Relaxed point defects in TaC3Sc2 (P-3m1)

Each is one defect in a periodic cell, named by the atoms that it adds and removes. Nearby atoms may have rearranged, and its site needn't be the most stable one. Unless it was free, the lattice is the bulk crystal's, which may come from another functional.

O in place of one C atom (C26OSc18Ta9), relaxed in r2SCAN:
54
Lattice="9.6488 0 0 -4.8244 8.3561 0 4.8244 2.7854 8.063" pbc="T T T"
Ta 3.226 0.012 0.002
Ta 6.432 0.012 0.002
Ta 1.623 2.788 0.002
Ta 4.829 2.788 0.002
Ta 8.035 2.788 0.002
Ta 3.226 5.564 0.002
Ta 6.432 5.564 0.002
Ta 4.829 8.359 0.015
C 0.005 1.852 1.243
C 3.218 1.858 1.229
C 6.44 1.858 1.229
C -1.605 4.644 1.224
C 1.614 4.644 1.224
C 4.829 4.648 1.229
C -3.218 7.434 1.243
C 0.005 7.432 1.224
C 3.228 7.434 1.243
Sc 4.829 0.927 2.683
Sc 0.005 3.716 2.668
Sc 3.218 3.718 2.683
Sc 6.44 3.718 2.683
Sc -1.604 6.502 2.668
Sc 1.613 6.502 2.668
Sc 4.829 6.506 2.695
Sc 3.224 9.285 2.695
Sc 6.434 9.285 2.695
C 4.829 2.788 4.044
C 8.061 2.761 4.033
C 11.246 2.761 4.033
C 0.005 5.573 4.022
C 3.237 5.6 4.033
C 6.422 5.601 4.033
C 1.644 8.359 4.033
O 4.829 8.359 4.033
C 8.014 8.359 4.033
Sc 9.653 1.855 5.371
Sc 1.616 4.643 5.383
Sc 4.829 4.646 5.399
Sc 8.042 4.643 5.384
Sc 0.005 7.434 5.384
Sc 3.224 7.432 5.371
Sc 6.434 7.432 5.371
Sc 1.613 10.215 5.399
Sc 8.045 10.215 5.399
C 6.439 3.717 6.842
C 9.654 3.714 6.837
C 12.868 3.717 6.843
C 4.829 6.51 6.824
C 8.043 6.503 6.837
C 11.264 6.503 6.837
C 3.228 9.283 6.824
C 6.431 9.283 6.824
C 9.653 9.285 6.843
Ta 4.829 8.359 8.052
